Relaxed structures from a DFT study of these cases:
- the reaction Zr* + THF(g) → Zr(THF)* at a top Zr atom (originally bonded to already come out onto the surface, 6.4 Å from its site, and has 6 F) on fluorinated monoclinic ZrO2(-111), with 18.0 F per nm²
- the reaction Zr(THF)* + 4 F* → Zr vacancy + ZrF4(THF)(g) at a top Zr atom (originally bonded to already come out onto the surface, 6.4 Å from its site, and has 6 F) on fluorinated monoclinic ZrO2(-111), with 18.0 F per nm²
- the reaction Zr* + 4 F* → Zr vacancy + ZrF4(g) at a top Zr atom (originally bonded to already come out onto the surface, 6.4 Å from its site, and has 6 F) on fluorinated monoclinic ZrO2(-111), with 18.0 F per nm²
- the reaction Zr* + 4 F* + THF(g) → Zr vacancy + ZrF4(THF)(g) at a top Zr atom (originally bonded to already come out onto the surface, 6.4 Å from its site, and has 6 F) on fluorinated monoclinic ZrO2(-111), with 18.0 F per nm²
- a top Zr atom (originally bonded to already come out onto the surface, 6.4 Å from its site, and has 6 F) carrying 1 THF on fluorinated monoclinic ZrO2(-111), with 18.0 F per nm²

They can include metastable forms and reference structures, such as a clean host or a free molecule. Learned potentials proposed many of the starting structures, and made any amorphous part.

A slab (C4F48H8O49Zr36), relaxed in r2SCAN+rVV10 with the first 48 atoms held:
145
Lattice="11.9703 0 0 -4.9808 11.1149 0 0 0 30" pbc="T T F"
F 9.416 1.998 6.005
F 3.769 5.708 6.004
F -1.879 9.416 6
F 6.556 1.361 6.582
F 0.907 5.067 6.582
F 7.224 8.771 6.582
F 2.499 2.951 6.812
F 8.819 6.657 6.812
F 3.168 10.36 6.813
F -0.054 2.424 6.918
F 6.268 6.127 6.92
F 0.618 9.832 6.919
F 1.662 0.015 7.116
F 7.983 3.722 7.116
F 2.332 7.427 7.116
F 10.669 0.321 7.457
F 5.018 4.027 7.457
F -0.633 7.733 7.457
Zr 9.733 2.516 7.792
Zr 4.082 6.221 7.793
Zr -1.568 9.925 7.79
O 4.276 0.652 7.855
O -1.375 4.358 7.854
O 4.945 8.062 7.856
Zr 6.382 0.217 8.083
Zr 0.73 3.923 8.081
Zr 7.05 7.628 8.082
Zr 3.832 2.529 8.253
Zr -1.818 6.235 8.253
Zr 4.502 9.94 8.254
F 8.421 0.907 8.529
F 2.77 4.612 8.528
F -2.88 8.319 8.529
Zr 0.496 0.382 8.725
Zr 6.815 4.087 8.724
Zr 1.165 7.793 8.724
F 1.828 2.098 8.913
F 8.149 5.802 8.914
F 2.499 9.507 8.915
O 5.924 2.207 8.965
O 0.273 5.912 8.964
O 6.593 9.617 8.966
O -0.662 2.122 9.224
O 5.658 5.827 9.225
O 0.008 9.533 9.225
O 8.57 3.279 9.473
O 2.92 6.984 9.473
O -2.73 10.69 9.473
O 3.841 2.985 10.217
O -1.806 6.652 10.19
O 4.523 10.389 10.195
O 6.639 0.28 10.522
O 1.009 3.9 10.522
O 7.345 7.638 10.51
O 0.227 0.28 10.842
O 6.548 3.998 10.843
O 0.89 7.714 10.825
Zr -0.049 5.719 11.107
Zr 6.207 9.422 11.14
Zr 5.516 2.05 11.163
O 4.934 7.86 11.244
O 4.227 0.47 11.293
Zr -0.274 2.354 11.333
O -1.375 4.164 11.34
Zr 6.05 6.061 11.349
Zr 0.38 9.786 11.319
Zr 8.625 3.556 11.528
Zr -2.695 10.933 11.523
O 9.728 1.744 11.573
O 4.111 5.438 11.59
Zr 2.963 7.25 11.55
O -1.595 9.14 11.553
Zr 8.425 0.177 11.736
Zr -2.88 7.55 11.735
Zr 2.782 3.893 11.812
O 2.412 9.361 11.987
O 1.758 1.87 12.098
O 8.127 5.582 12.082
O 1.717 5.674 12.246
O 7.319 1.994 12.383
O -3.992 9.319 12.399
O -1.128 6.702 12.617
O 5.135 10.333 12.683
O 4.396 2.893 12.756
O 6.162 6.421 13.41
O 0.414 10.096 13.396
O -0.256 2.586 13.457
O 3.492 7.76 13.576
O -2.324 11.081 13.645
O 9.026 3.737 13.678
O 8.047 0.037 13.901
O 2.249 3.626 14.032
F 6.395 3.846 13.978
O -3.165 7.331 13.955
F 0.925 7.525 13.982
F 0.138 0.011 14.051
F -0.041 5.086 14.122
Zr 2.186 9.257 14.113
Zr 1.51 1.672 14.194
Zr 7.83 5.477 14.238
F 5.594 1.381 14.515
Zr -1.072 7.078 14.544
F 6.221 8.802 14.516
Zr 7.661 2.093 14.638
O 3.957 5.357 14.643
Zr -3.611 9.344 14.673
Zr 5.087 10.804 14.68
Zr 4.384 3.438 14.767
O 9.683 1.641 14.997
Zr 4.867 7.131 15.008
O -1.535 8.949 15.03
Zr -1.252 3.378 15.055
Zr -0.696 10.81 15.096
Zr 1.837 5.342 15.258
F 3.296 1.744 15.393
F -2.147 5.479 15.43
F 3.856 9.346 15.507
F 0.247 1.932 15.783
F 8.011 3.802 15.818
F 6.636 5.99 15.776
F 1.063 9.683 15.765
F 2.678 7.048 15.932
F -3.065 10.903 15.903
F 0.195 6.635 16.107
F 0.398 4.231 16.247
F 7.455 1.138 16.295
F 5.515 3.222 16.306
F 8.069 8.364 16.284
F 6.072 10.597 16.331
F 2.868 4.15 16.482
F 5.036 7.512 16.867
F 4.422 0.038 16.954
O 10.204 3.184 17.209
H 9.48 1.259 17.486
H -1.211 5.096 17.809
H 9.015 4.712 17.948
H 11.164 1.528 18.016
C 10.154 1.938 17.999
C -1.94 4.342 18.101
H 8.564 2.414 19.362
C 9.655 2.377 19.356
C 10.242 3.78 19.488
H -0.662 3.733 19.72
H 9.987 1.696 20.139
H 9.745 4.387 20.244

A slab (C4F48H8O49Zr36), relaxed in r2SCAN+rVV10 with the first 48 atoms held:
145
Lattice="11.9703 0 0 -4.9808 11.1149 0 0 0 30" pbc="T T F"
F 9.416 1.998 6.005
F 3.769 5.708 6.004
F -1.879 9.416 6
F 6.556 1.361 6.582
F 0.907 5.067 6.582
F 7.224 8.771 6.582
F 2.499 2.951 6.812
F 8.819 6.657 6.812
F 3.168 10.36 6.813
F -0.054 2.424 6.918
F 6.268 6.127 6.92
F 0.618 9.832 6.919
F 1.662 0.015 7.116
F 7.983 3.722 7.116
F 2.332 7.427 7.116
F 10.669 0.321 7.457
F 5.018 4.027 7.457
F -0.633 7.733 7.457
Zr 9.733 2.516 7.792
Zr 4.082 6.221 7.793
Zr -1.568 9.925 7.79
O 4.276 0.652 7.855
O -1.375 4.358 7.854
O 4.945 8.062 7.856
Zr 6.382 0.217 8.083
Zr 0.73 3.923 8.081
Zr 7.05 7.628 8.082
Zr 3.832 2.529 8.253
Zr -1.818 6.235 8.253
Zr 4.502 9.94 8.254
F 8.421 0.907 8.529
F 2.77 4.612 8.528
F -2.88 8.319 8.529
Zr 0.496 0.382 8.725
Zr 6.815 4.087 8.724
Zr 1.165 7.793 8.724
F 1.828 2.098 8.913
F 8.149 5.802 8.914
F 2.499 9.507 8.915
O 5.924 2.207 8.965
O 0.273 5.912 8.964
O 6.593 9.617 8.966
O -0.662 2.122 9.224
O 5.658 5.827 9.225
O 0.008 9.533 9.225
O 8.57 3.279 9.473
O 2.92 6.984 9.473
O -2.73 10.69 9.473
O 3.841 2.986 10.217
O -1.806 6.653 10.189
O 4.524 10.389 10.195
O 6.639 0.28 10.522
O 1.009 3.899 10.521
O 7.345 7.638 10.51
O 0.228 0.281 10.843
O 6.549 3.998 10.843
O 0.89 7.715 10.825
Zr -0.049 5.719 11.106
Zr 6.207 9.422 11.14
Zr 5.516 2.05 11.162
O 4.935 7.859 11.243
O 4.226 0.47 11.291
Zr -0.274 2.354 11.334
O -1.375 4.164 11.339
Zr 6.05 6.061 11.349
Zr 0.38 9.787 11.319
Zr 8.625 3.556 11.528
Zr -2.695 10.933 11.523
O 9.728 1.744 11.575
O 4.111 5.438 11.591
Zr 2.963 7.25 11.55
O -1.594 9.141 11.556
Zr 8.425 0.177 11.736
Zr -2.88 7.55 11.735
Zr 2.781 3.893 11.811
O 2.413 9.361 11.987
O 1.758 1.871 12.099
O 8.128 5.582 12.081
O 1.716 5.675 12.242
O 7.319 1.994 12.383
O -3.991 9.319 12.399
O -1.131 6.697 12.616
O 5.137 10.332 12.683
O 4.396 2.893 12.756
O 6.161 6.42 13.41
O 0.418 10.106 13.396
O -0.255 2.589 13.458
O 3.493 7.759 13.576
O -2.323 11.083 13.644
O 9.027 3.737 13.677
O 8.049 0.038 13.901
F 0.139 0.013 14.049
O 2.251 3.628 14.036
F 6.395 3.847 13.978
O -3.164 7.331 13.955
F 0.918 7.535 13.972
F -0.034 5.088 14.127
Zr 2.189 9.257 14.113
Zr 1.511 1.674 14.194
Zr 7.831 5.477 14.237
F 5.596 1.385 14.517
Zr -1.07 7.078 14.543
F 6.224 8.801 14.516
Zr 7.663 2.093 14.637
O 3.958 5.357 14.654
Zr -3.609 9.345 14.672
Zr 5.09 10.805 14.679
Zr 4.386 3.437 14.767
O 9.685 1.641 14.996
Zr 4.869 7.132 15.009
O -1.533 8.95 15.027
Zr -1.251 3.38 15.057
Zr -0.693 10.811 15.094
Zr 1.838 5.34 15.272
F 3.297 1.745 15.394
F -2.145 5.478 15.43
F 3.86 9.346 15.506
F 0.249 1.935 15.784
F 8.009 3.804 15.817
F 6.643 6 15.776
F 1.065 9.682 15.764
F 2.673 7.056 15.926
F -3.063 10.905 15.901
F 0.197 6.64 16.107
F 7.457 1.141 16.295
F 5.513 3.228 16.309
F 0.393 4.234 16.256
F 8.073 8.369 16.285
F 6.077 10.597 16.329
F 2.865 4.148 16.493
F 5.028 7.503 16.87
F 4.43 0.042 16.952
O 10.197 3.183 17.211
H 9.509 1.244 17.481
H -1.234 5.096 17.82
H 8.99 4.707 17.925
H 11.175 1.549 18.043
C 10.158 1.938 18.003
C 10.004 4.342 18.098
H 8.532 2.396 19.329
C 9.623 2.373 19.349
C 10.189 3.783 19.491
H -0.721 3.75 19.751
H 9.945 1.698 20.14
H 9.666 4.385 20.233

A slab (C4F48H8O49Zr36), relaxed in r2SCAN+rVV10 with the first 48 atoms held:
145
Lattice="11.9703 0 0 -4.9808 11.1149 0 0 0 30" pbc="T T F"
F 9.416 1.998 6.005
F 3.769 5.708 6.004
F -1.879 9.416 6
F 6.556 1.361 6.582
F 0.907 5.067 6.582
F 7.224 8.771 6.582
F 2.499 2.951 6.812
F 8.819 6.657 6.812
F 3.168 10.36 6.813
F -0.054 2.424 6.918
F 6.268 6.127 6.92
F 0.618 9.832 6.919
F 1.662 0.015 7.116
F 7.983 3.722 7.116
F 2.332 7.427 7.116
F 10.669 0.321 7.457
F 5.018 4.027 7.457
F -0.633 7.733 7.457
Zr 9.733 2.516 7.792
Zr 4.082 6.221 7.793
Zr -1.568 9.925 7.79
O 4.276 0.652 7.855
O -1.375 4.358 7.854
O 4.945 8.062 7.856
Zr 6.382 0.217 8.083
Zr 0.73 3.923 8.081
Zr 7.05 7.628 8.082
Zr 3.832 2.529 8.253
Zr -1.818 6.235 8.253
Zr 4.502 9.94 8.254
F 8.421 0.907 8.529
F 2.77 4.612 8.528
F -2.88 8.319 8.529
Zr 0.496 0.382 8.725
Zr 6.815 4.087 8.724
Zr 1.165 7.793 8.724
F 1.828 2.098 8.913
F 8.149 5.802 8.914
F 2.499 9.507 8.915
O 5.924 2.207 8.965
O 0.273 5.912 8.964
O 6.593 9.617 8.966
O -0.662 2.122 9.224
O 5.658 5.827 9.225
O 0.008 9.533 9.225
O 8.57 3.279 9.473
O 2.92 6.984 9.473
O -2.73 10.69 9.473
O 3.847 2.924 10.205
O -1.811 6.669 10.202
O 4.513 10.344 10.23
O 1.005 3.941 10.51
O 7.307 7.685 10.543
O 6.679 0.233 10.564
O 0.222 0.288 10.848
O 6.543 3.974 10.837
O 0.884 7.684 10.832
Zr 5.576 2.003 11.121
Zr -0.127 5.74 11.152
Zr 6.199 9.445 11.196
Zr -0.293 2.362 11.317
O -1.399 4.161 11.281
Zr 6.026 6.068 11.325
Zr 0.394 9.755 11.343
O 4.272 0.452 11.352
O 9.712 1.744 11.443
O 4.908 7.862 11.367
Zr 8.622 3.549 11.54
O 4.036 5.413 11.505
Zr 2.945 7.217 11.518
O -1.597 9.149 11.51
Zr -2.692 10.939 11.538
Zr 2.764 3.861 11.729
Zr 8.477 0.165 11.816
Zr -2.869 7.593 11.766
O 1.776 1.91 12.048
O 8.063 5.637 11.979
O 2.446 9.246 12.052
O 7.337 1.969 12.416
O 1.624 5.636 12.391
O -3.981 9.396 12.417
O 4.522 2.956 12.684
O -1.163 6.651 12.717
O 5.126 10.357 12.794
O -0.239 2.653 13.415
O 5.972 6.175 13.389
O 0.334 9.812 13.413
O 2.675 0.1 13.634
O 9.103 4.009 13.614
O 3.254 7.307 13.65
O 2.458 3.684 13.906
O -3.296 7.379 13.896
O 2.877 10.975 13.874
F 0.103 0.164 14.085
O 9.478 1.649 14.115
Zr 1.517 1.793 14.143
F 6.568 3.726 14.057
Zr 7.802 5.535 14.093
Zr 2.124 9.092 14.148
F 5.504 1.145 14.25
F 0.771 7.38 14.315
F 6.247 8.498 14.288
Zr 4.539 3.328 14.619
F -0.171 5.034 14.612
Zr 7.532 1.805 14.66
Zr 2.039 5.639 14.672
Zr -1.304 7.028 14.763
Zr -3.828 9.369 14.815
Zr 5.016 10.956 14.823
O -1.721 8.967 15.021
Zr -1.445 3.233 15.055
O 4.088 5.177 15.117
Zr 4.901 7.066 15.122
Zr -0.805 10.729 15.072
F 4.004 9.179 15.293
F 3.33 1.868 15.425
F 9.442 5.543 15.538
F 0.638 2.705 15.716
F 6.66 5.865 15.761
F 1.073 9.747 15.766
F 8.512 3.136 15.92
F 2.735 7.199 15.934
F -3.07 10.972 15.903
F 5.913 2.641 16.036
F 6.439 10.094 16.043
F 8.279 0.534 16.125
F 10.694 1.389 16.108
F 8.117 8.163 16.3
F 1.713 4.899 16.395
F -0.469 6.925 16.5
F 4.407 0.097 16.898
F 5.191 7.533 16.931
O -1.267 3.889 17.236
H 8.876 4.865 17.511
H 0.707 3.397 17.673
C 9.61 4.344 18.11
C -0.218 3.541 18.207
H 9.161 3.445 18.539
H -0.535 2.61 18.688
H 0.449 5.497 18.761
H -1.729 6.263 18.876
C -0.21 4.724 19.153
C -1.674 5.213 19.155
H 0.144 4.432 20.141
H -2.158 5.088 20.124

A slab (C4F48H8O49Zr36), relaxed in r2SCAN+rVV10 with the first 48 atoms held:
145
Lattice="11.9703 0 0 -4.9808 11.1149 0 0 0 30" pbc="T T F"
F 9.416 1.998 6.005
F 3.769 5.708 6.004
F -1.879 9.416 6
F 6.556 1.361 6.582
F 0.907 5.067 6.582
F 7.224 8.771 6.582
F 2.499 2.951 6.812
F 8.819 6.657 6.812
F 3.168 10.36 6.813
F -0.054 2.424 6.918
F 6.268 6.127 6.92
F 0.618 9.832 6.919
F 1.662 0.015 7.116
F 7.983 3.722 7.116
F 2.332 7.427 7.116
F 10.669 0.321 7.457
F 5.018 4.027 7.457
F -0.633 7.733 7.457
Zr 9.733 2.516 7.792
Zr 4.082 6.221 7.793
Zr -1.568 9.925 7.79
O 4.276 0.652 7.855
O -1.375 4.358 7.854
O 4.945 8.062 7.856
Zr 6.382 0.217 8.083
Zr 0.73 3.923 8.081
Zr 7.05 7.628 8.082
Zr 3.832 2.529 8.253
Zr -1.818 6.235 8.253
Zr 4.502 9.94 8.254
F 8.421 0.907 8.529
F 2.77 4.612 8.528
F -2.88 8.319 8.529
Zr 0.496 0.382 8.725
Zr 6.815 4.087 8.724
Zr 1.165 7.793 8.724
F 1.828 2.098 8.913
F 8.149 5.802 8.914
F 2.499 9.507 8.915
O 5.924 2.207 8.965
O 0.273 5.912 8.964
O 6.593 9.617 8.966
O -0.662 2.122 9.224
O 5.658 5.827 9.225
O 0.008 9.533 9.225
O 8.57 3.279 9.473
O 2.92 6.984 9.473
O -2.73 10.69 9.473
O 3.855 2.975 10.192
O -1.808 6.657 10.224
O 4.523 10.354 10.205
O 6.652 0.254 10.519
O 1.001 3.964 10.54
O 7.352 7.645 10.568
O 0.225 0.267 10.838
O 6.545 4 10.844
O 0.895 7.711 10.844
Zr 5.522 2.034 11.162
Zr -0.112 5.754 11.184
Zr 6.233 9.43 11.164
O 4.223 0.459 11.266
Zr -0.289 2.366 11.286
O -1.397 4.155 11.345
O 4.925 7.885 11.334
Zr 0.386 9.79 11.326
Zr 6.065 6.082 11.365
O 9.699 1.736 11.496
Zr 8.597 3.535 11.513
Zr 2.968 7.262 11.533
Zr -2.687 10.924 11.525
O 4.096 5.463 11.553
O -1.576 9.136 11.57
Zr 8.448 0.171 11.739
Zr 2.811 3.894 11.739
Zr -2.822 7.529 11.846
O 1.749 1.897 11.993
O 2.449 9.337 12.021
O 8.125 5.564 12.095
O 7.299 1.957 12.382
O 1.708 5.708 12.385
O -3.972 9.341 12.45
O 4.426 2.886 12.711
O -1.167 6.6 12.748
O 5.199 10.4 12.707
O -0.354 2.45 13.382
O 6.184 6.463 13.408
O 0.461 10.21 13.379
O 2.603 0.086 13.645
O 8.95 3.636 13.636
O 3.257 7.539 13.676
O 2.319 3.676 13.813
O 8.072 0.028 13.914
F 6.381 3.813 14.034
F 0.824 7.572 14.047
Zr 1.494 1.805 14.058
O -3.212 7.306 14.057
Zr 2.144 9.286 14.112
Zr 7.805 5.464 14.212
F 0.017 4.877 14.301
F 0.191 0.059 14.407
F 5.52 1.436 14.538
F 6.163 8.837 14.493
Zr 7.617 2.047 14.635
O 4.156 5.36 14.556
Zr 2.069 5.701 14.659
O -1.495 8.994 14.721
Zr -3.556 9.333 14.682
Zr 5.086 10.797 14.741
Zr 4.333 3.43 14.771
Zr -1.071 7.065 14.896
Zr -1.374 3.36 14.956
O 9.664 1.617 15.104
Zr 4.938 7.164 15.123
Zr -0.739 10.853 15.127
F -2.205 5.308 15.283
F 3.173 1.797 15.416
F 3.847 9.274 15.446
F 0.438 2.494 15.723
F 8.043 3.687 15.846
F 6.639 5.958 15.792
F 0.976 9.592 15.753
F 0.559 6.314 16.048
F 2.955 6.979 16.033
F -2.739 10.7 16.031
F 2.554 4.326 16.104
F 7.37 1.067 16.268
F 7.854 8.53 16.296
F 5.373 3.304 16.378
F 5.847 10.643 16.503
F -1.739 7.279 16.684
F 4.617 0.234 16.912
F 5.239 7.636 16.928
O -1.458 3.517 17.157
H 11.174 1.548 17.412
H 9.234 5.146 17.451
C 10.843 2.373 18.031
C 9.755 4.416 18.054
H 8.935 1.403 18.23
H 7.863 3.441 18.421
H -0.31 2.709 18.673
H -1.461 4.921 18.66
C 9.553 2.11 18.783
C 8.858 3.489 18.859
H 9.761 1.683 19.763
H 8.766 3.853 19.882

A slab (C4F48H8O49Zr36), relaxed in r2SCAN+rVV10 with the first 48 atoms held:
145
Lattice="11.9703 0 0 -4.9808 11.1149 0 0 0 30" pbc="T T F"
F 9.416 1.998 6.005
F 3.769 5.708 6.004
F -1.879 9.416 6
F 6.556 1.361 6.582
F 0.907 5.067 6.582
F 7.224 8.771 6.582
F 2.499 2.951 6.812
F 8.819 6.657 6.812
F 3.168 10.36 6.813
F -0.054 2.424 6.918
F 6.268 6.127 6.92
F 0.618 9.832 6.919
F 1.662 0.015 7.116
F 7.983 3.722 7.116
F 2.332 7.427 7.116
F 10.669 0.321 7.457
F 5.018 4.027 7.457
F -0.633 7.733 7.457
Zr 9.733 2.516 7.792
Zr 4.082 6.221 7.793
Zr -1.568 9.925 7.79
O 4.276 0.652 7.855
O -1.375 4.358 7.854
O 4.945 8.062 7.856
Zr 6.382 0.217 8.083
Zr 0.73 3.923 8.081
Zr 7.05 7.628 8.082
Zr 3.832 2.529 8.253
Zr -1.818 6.235 8.253
Zr 4.502 9.94 8.254
F 8.421 0.907 8.529
F 2.77 4.612 8.528
F -2.88 8.319 8.529
Zr 0.496 0.382 8.725
Zr 6.815 4.087 8.724
Zr 1.165 7.793 8.724
F 1.828 2.098 8.913
F 8.149 5.802 8.914
F 2.499 9.507 8.915
O 5.924 2.207 8.965
O 0.273 5.912 8.964
O 6.593 9.617 8.966
O -0.662 2.122 9.224
O 5.658 5.827 9.225
O 0.008 9.533 9.225
O 8.57 3.279 9.473
O 2.92 6.984 9.473
O -2.73 10.69 9.473
O 3.834 2.949 10.209
O -1.801 6.644 10.218
O 4.537 10.423 10.183
O 6.66 0.236 10.53
O 1.015 3.941 10.561
O 7.341 7.637 10.551
O 0.234 0.311 10.828
O 6.554 4.017 10.82
O 0.897 7.695 10.846
Zr 6.22 9.44 11.147
Zr 5.538 2.038 11.154
Zr -0.102 5.728 11.164
O 4.906 7.872 11.219
O 4.252 0.455 11.318
Zr -0.251 2.353 11.308
O -1.399 4.155 11.332
Zr 6.031 6.078 11.343
Zr 0.395 9.778 11.34
Zr 8.617 3.55 11.484
Zr 2.971 7.262 11.506
O 9.768 1.751 11.641
O 4.061 5.45 11.582
O -1.57 9.141 11.578
Zr -2.689 10.97 11.557
Zr 8.445 0.161 11.749
Zr 2.829 3.826 11.837
Zr -2.857 7.581 11.786
O 2.467 9.323 12.032
O 1.773 1.891 12.136
O 8.097 5.579 12.094
O 7.35 2.007 12.314
O -3.972 9.398 12.345
O 1.664 5.676 12.415
O 4.546 2.95 12.693
O 5.095 10.242 12.657
O -1.139 6.605 12.753
F -0.154 2.818 13.358
O 6.045 6.489 13.388
O 0.475 10.055 13.403
O 3.264 7.455 13.621
O 2.714 0.012 13.689
F 8.842 3.738 13.674
O 8.083 0.042 13.933
O -3.239 7.475 13.904
O 0.118 0.225 14.036
O 2.473 3.727 13.986
Zr 7.665 5.564 14.176
Zr 2.194 9.241 14.152
Zr 1.444 1.716 14.309
F 0.771 7.55 14.335
Zr 2.154 5.758 14.528
Zr 7.56 2.046 14.615
O 6.569 3.883 14.575
F 6.283 8.878 14.583
Zr -3.579 9.545 14.633
Zr 5.237 10.929 14.635
O 5.651 1.432 14.709
Zr -1.299 7.054 14.74
F 9.751 1.761 14.752
Zr 4.574 3.371 14.828
F 0.078 5.178 14.799
O 4.134 5.395 14.972
O -1.516 9.008 15.021
Zr -0.596 10.936 15.088
Zr 4.9 7.249 15.219
F 4.008 9.289 15.326
F 3.263 1.792 15.41
F 9.368 5.568 15.411
F 0.557 2.724 15.848
F 6.733 6.349 15.812
F 1.218 9.907 15.798
F 1.701 0.079 15.911
F 2.664 7.306 15.899
F -3.83 8.655 16.31
F 7.804 1.752 16.474
F 1.911 4.93 16.469
F 5.827 10.809 16.458
F -0.587 6.525 16.64
F 4.77 3.362 16.742
F -0.749 10.999 16.983
F 10.257 3.651 17.097
F 4.98 7.555 17.077
Zr -0.008 4.472 17.154
H 0.516 1.09 17.569
H 3.329 1.656 18.339
O 0.926 2.952 18.397
C 0.534 1.53 18.559
H 2.71 3.979 18.65
F 0.074 5.347 18.829
H -0.467 1.524 18.988
H -3.145 11.025 19.149
C 2.136 3.226 19.187
C 2.8 1.873 19.267
C 1.608 0.931 19.452
H 3.512 1.82 20.089
H 1.815 3.613 20.156
H 1.285 0.923 20.495

A slab (C4F48H8O49Zr36), relaxed in r2SCAN+rVV10 with the first 48 atoms held:
145
Lattice="11.9703 0 0 -4.9808 11.1149 0 0 0 30" pbc="T T F"
F 9.416 1.998 6.005
F 3.769 5.708 6.004
F -1.879 9.416 6
F 6.556 1.361 6.582
F 0.907 5.067 6.582
F 7.224 8.771 6.582
F 2.499 2.951 6.812
F 8.819 6.657 6.812
F 3.168 10.36 6.813
F -0.054 2.424 6.918
F 6.268 6.127 6.92
F 0.618 9.832 6.919
F 1.662 0.015 7.116
F 7.983 3.722 7.116
F 2.332 7.427 7.116
F 10.669 0.321 7.457
F 5.018 4.027 7.457
F -0.633 7.733 7.457
Zr 9.733 2.516 7.792
Zr 4.082 6.221 7.793
Zr -1.568 9.925 7.79
O 4.276 0.652 7.855
O -1.375 4.358 7.854
O 4.945 8.062 7.856
Zr 6.382 0.217 8.083
Zr 0.73 3.923 8.081
Zr 7.05 7.628 8.082
Zr 3.832 2.529 8.253
Zr -1.818 6.235 8.253
Zr 4.502 9.94 8.254
F 8.421 0.907 8.529
F 2.77 4.612 8.528
F -2.88 8.319 8.529
Zr 0.496 0.382 8.725
Zr 6.815 4.087 8.724
Zr 1.165 7.793 8.724
F 1.828 2.098 8.913
F 8.149 5.802 8.914
F 2.499 9.507 8.915
O 5.924 2.207 8.965
O 0.273 5.912 8.964
O 6.593 9.617 8.966
O -0.662 2.122 9.224
O 5.658 5.827 9.225
O 0.008 9.533 9.225
O 8.57 3.279 9.473
O 2.92 6.984 9.473
O -2.73 10.69 9.473
O 3.842 2.95 10.21
O -1.814 6.64 10.207
O 4.528 10.406 10.198
O 6.673 0.24 10.54
O 1.003 3.939 10.543
O 7.339 7.632 10.555
O 0.226 0.303 10.831
O 6.55 4.004 10.82
O 0.9 7.706 10.847
Zr 5.553 2.018 11.133
Zr -0.117 5.745 11.165
Zr 6.223 9.435 11.156
O 4.253 0.464 11.297
Zr -0.265 2.357 11.291
Zr 6.036 6.075 11.347
O 4.911 7.872 11.253
O -1.398 4.144 11.363
Zr 0.397 9.782 11.364
Zr 8.611 3.542 11.487
Zr 2.969 7.258 11.514
Zr -2.686 10.953 11.54
O 9.752 1.749 11.622
O 4.068 5.438 11.569
O -1.568 9.143 11.567
Zr 8.46 0.149 11.787
Zr 2.797 3.85 11.8
Zr -2.847 7.572 11.8
O 1.756 1.9 12.088
O 8.09 5.56 12.1
O 2.48 9.318 12.053
O 7.34 2 12.34
O 1.673 5.67 12.375
O -3.976 9.391 12.365
O 4.544 2.953 12.704
O -1.166 6.604 12.699
O 5.153 10.294 12.691
F -0.192 2.665 13.407
O 6.039 6.453 13.4
O 0.496 10.132 13.407
O 2.685 0.031 13.626
O 3.273 7.427 13.624
F 8.82 3.715 13.695
O 2.443 3.71 13.943
O -3.251 7.426 13.916
O 8.092 0.027 13.987
Zr 1.49 1.671 14.227
Zr 7.683 5.561 14.191
F 0.776 7.567 14.159
Zr 2.172 9.215 14.168
O 0.184 0.146 14.344
Zr 2.075 5.743 14.544
Zr 7.555 2.034 14.631
O 6.536 3.879 14.614
F 0.062 5.24 14.605
F 6.263 8.845 14.647
Zr 4.573 3.343 14.699
Zr -3.539 9.467 14.659
Zr 5.232 10.872 14.727
O 5.666 1.448 14.796
F 9.754 1.719 14.802
Zr -1.257 6.983 14.777
O -1.48 8.979 14.901
O 4.106 5.336 14.981
Zr 4.873 7.189 15.197
Zr -0.641 10.876 15.186
F 3.312 1.746 15.289
F 3.981 9.237 15.345
F 9.371 5.517 15.466
F 6.716 6.307 15.823
F 1.164 9.804 15.817
F 2.58 7.288 15.873
F -2.792 10.903 15.981
F 1.018 2.458 16.074
F -3.81 8.545 16.317
F 1.825 4.91 16.442
F 7.857 2.115 16.52
F -0.462 6.931 16.536
F 5.596 10.841 16.609
F 3.998 3.416 16.836
H -1.316 3.064 16.947
F 4.522 0.136 17.039
F 4.901 7.44 17.069
Zr 2.141 3.308 17.773
C -1.097 2.882 18.001
H -2.164 5.394 17.991
H 11.139 1.837 18.153
O 0.093 3.69 18.349
F 2.183 1.546 18.439
H 8.809 3.207 18.523
H 0.138 5.772 18.497
C 9.801 3.43 18.91
C -1.843 4.924 18.921
C -0.333 4.943 19.023
F 2.605 4.367 19.269
H -2.303 5.458 19.751
H 9.894 3.002 19.911
H 0.035 4.875 20.046
